Relaxed structures: Imma Zn2SnO4(100) [spinel (110)] on P21/c As2Se3(010)

2 cells of Zn2SnO4(100) on 2 of As2Se3(010), with [001] along [100]; the film is strained by −0.5% and −2.9% in the plane and +1.5% along its normal. The learned potential PET-MAD placed the film on the substrate, for up to three pairs of terminations. DFT then relaxed up to 6 Å on each side of the interface, with the rest of the substrate held and the rest of the film rigid, and the same atoms of each slab alone.

The strained slab of Imma Zn2SnO4(100) [spinel (110)] alone (128 O, 32 Sn and 64 Zn atoms), relaxed in r2SCAN+rVV10:
224
Lattice="8.6126 0 0 -0.1093 12.1222 0 0 0 38.4" pbc="T T F"
O 4.883 1.614 6.614
O 4.828 7.675 6.614
O 8.504 0.865 6.964
O 8.45 6.926 6.964
Sn 6.691 1.37 7.358
Sn 6.636 7.431 7.358
Zn 3.562 0.873 7.547
Zn 3.507 6.934 7.547
O 6.642 2.969 8.55
O 6.587 9.03 8.55
O 2.41 0.086 8.711
O 6.498 5.963 8.68
Zn 8.549 5.986 8.668
O 2.355 6.147 8.711
O 6.443 12.024 8.68
Zn 8.495 12.047 8.668
O 2.72 3.035 8.763
O 2.664 9.096 8.762
Zn 4.809 3.176 8.937
Zn 4.754 9.237 8.937
O 0.37 4.646 10.037
O 0.315 10.707 10.037
Zn 7.827 3.036 10.103
Sn 2.396 4.579 10.095
Zn 7.772 9.097 10.102
Sn 2.341 10.64 10.095
O 0.35 1.427 10.153
Sn 2.363 1.587 10.201
O 0.296 7.488 10.153
Sn 2.309 7.648 10.201
Zn 5.57 0.079 10.282
O 4.418 1.636 10.26
O 4.41 4.54 10.289
Zn 5.516 6.139 10.282
O 4.364 7.697 10.261
O 4.356 10.601 10.29
O 2.384 0.017 11.567
O 2.358 3.106 11.598
O 2.329 6.078 11.567
O 2.303 9.167 11.598
Zn 0.291 0.029 11.699
Zn 0.236 6.09 11.699
O 6.783 0.039 11.834
Zn 4.487 3.07 11.764
O 6.688 3.074 11.801
O 6.728 6.1 11.835
Zn 4.432 9.131 11.764
O 6.633 9.135 11.8
Zn 3.611 0.027 13.224
O 0.139 1.453 13.224
Sn 6.717 1.556 13.224
O 4.681 1.658 13.222
Zn 1.21 3.085 13.224
O 4.654 4.478 13.225
Sn 6.689 4.587 13.224
O 0.109 4.694 13.222
Zn 3.556 6.088 13.224
O 0.085 7.514 13.224
Sn 6.662 7.618 13.224
O 4.626 7.719 13.222
Zn 1.155 9.146 13.224
O 4.6 10.539 13.225
Sn 6.634 10.648 13.224
O 0.055 10.755 13.222
O 6.741 0.04 14.647
O 6.692 3.073 14.647
O 6.687 6.101 14.647
O 6.637 9.134 14.647
Zn 0.271 0.04 14.742
Zn 4.55 3.071 14.743
Zn 0.216 6.101 14.742
Zn 4.495 9.132 14.743
O 2.413 0.043 14.838
O 2.407 3.071 14.838
O 2.358 6.104 14.838
O 2.352 9.133 14.838
Zn 5.544 0.055 16.262
O 0.375 1.448 16.263
Sn 2.41 1.556 16.262
O 4.443 1.663 16.26
Zn 7.889 3.057 16.263
O 4.418 4.484 16.262
Sn 2.383 4.587 16.262
O 0.347 4.689 16.26
Zn 5.489 6.116 16.262
O 0.321 7.509 16.263
Sn 2.355 7.618 16.262
O 4.388 7.724 16.26
Zn 7.835 9.118 16.263
O 4.364 10.545 16.262
Sn 2.329 10.648 16.262
O 0.293 10.75 16.26
O 2.413 0.042 17.686
O 2.408 3.071 17.685
O 2.358 6.103 17.686
O 2.353 9.132 17.685
Zn 0.271 0.04 17.781
Zn 4.55 3.071 17.78
Zn 0.216 6.101 17.781
Zn 4.495 9.132 17.78
O 6.741 0.041 17.876
O 6.692 3.073 17.877
O 6.686 6.102 17.876
O 6.637 9.134 17.877
Zn 3.611 0.027 19.301
O 0.139 1.453 19.3
Sn 6.717 1.556 19.3
O 4.681 1.658 19.298
Zn 1.21 3.085 19.3
O 4.654 4.478 19.301
Sn 6.689 4.587 19.3
O 0.109 4.694 19.298
Zn 3.556 6.088 19.301
O 0.085 7.514 19.3
Sn 6.662 7.618 19.3
O 4.626 7.719 19.298
Zn 1.155 9.146 19.3
O 4.6 10.539 19.301
Sn 6.634 10.648 19.3
O 0.055 10.755 19.298
O 6.741 0.04 20.723
O 6.692 3.073 20.724
O 6.687 6.101 20.723
O 6.637 9.134 20.724
Zn 0.271 0.04 20.819
Zn 4.55 3.071 20.819
Zn 0.216 6.101 20.819
Zn 4.495 9.132 20.819
O 2.413 0.043 20.915
O 2.407 3.071 20.914
O 2.358 6.104 20.915
O 2.352 9.133 20.914
Zn 5.544 0.055 22.338
O 0.375 1.448 22.34
Sn 2.41 1.556 22.338
O 4.443 1.663 22.336
Zn 7.889 3.057 22.339
O 4.418 4.484 22.339
Sn 2.383 4.587 22.338
O 0.347 4.689 22.337
Zn 5.489 6.116 22.338
O 0.321 7.509 22.34
Sn 2.355 7.618 22.338
O 4.388 7.724 22.336
Zn 7.835 9.118 22.339
O 4.364 10.545 22.339
Sn 2.329 10.648 22.338
O 0.293 10.75 22.337
O 2.413 0.042 23.762
O 2.408 3.071 23.761
O 2.358 6.103 23.762
O 2.353 9.132 23.761
Zn 0.271 0.04 23.857
Zn 4.55 3.071 23.857
Zn 0.216 6.101 23.857
Zn 4.495 9.132 23.857
O 6.741 0.041 23.953
O 6.692 3.073 23.953
O 6.686 6.102 23.953
O 6.637 9.134 23.953
Zn 3.611 0.027 25.377
O 0.139 1.453 25.377
Sn 6.717 1.556 25.376
O 4.681 1.658 25.375
Zn 1.21 3.085 25.377
O 4.654 4.478 25.378
Sn 6.689 4.587 25.377
O 0.109 4.694 25.375
Zn 3.556 6.088 25.377
O 0.085 7.514 25.377
Sn 6.662 7.618 25.376
O 4.626 7.719 25.375
Zn 1.155 9.146 25.377
O 4.6 10.539 25.378
Sn 6.634 10.648 25.377
O 0.055 10.755 25.375
O 6.743 0.047 26.797
O 6.659 3.067 26.772
O 6.689 6.108 26.797
O 6.604 9.128 26.772
Zn 0.312 0.052 26.853
Zn 4.536 3.046 26.901
Zn 0.257 6.113 26.853
Zn 4.481 9.107 26.901
O 2.448 0.092 26.993
O 2.427 3.038 27.021
O 2.393 6.153 26.993
O 2.373 9.099 27.021
Zn 7.864 3.088 28.344
O 0.369 4.668 28.34
Zn 7.81 9.15 28.344
O 0.314 10.729 28.34
O 0.383 1.503 28.357
O 4.442 4.472 28.42
Sn 2.426 4.614 28.356
O 0.328 7.564 28.357
O 4.388 10.533 28.42
Sn 2.371 10.676 28.356
Zn 5.584 0.043 28.485
Sn 2.396 1.547 28.524
Zn 5.529 6.104 28.485
Sn 2.341 7.608 28.524
O 4.417 1.642 28.55
O 4.363 7.703 28.55
Zn 0.019 0.119 29.714
Zn -0.036 6.181 29.714
O 2.088 6.031 29.843
O 2.033 12.092 29.843
Zn 4.793 3.015 29.932
O 6.839 2.967 29.922
O 2.442 3.135 29.889
O 6.784 9.028 29.922
Zn 4.738 9.076 29.932
O 2.387 9.196 29.889
O 6.707 6.055 30.014
O 6.652 12.116 30.014
Zn 1.385 4.098 31.043
Zn 1.33 10.159 31.043
Sn 6.722 4.464 31.211
Sn 6.668 10.525 31.211
O 4.915 3.946 31.652
O 4.86 10.008 31.652
O -0.037 4.907 31.79
O -0.092 10.968 31.79
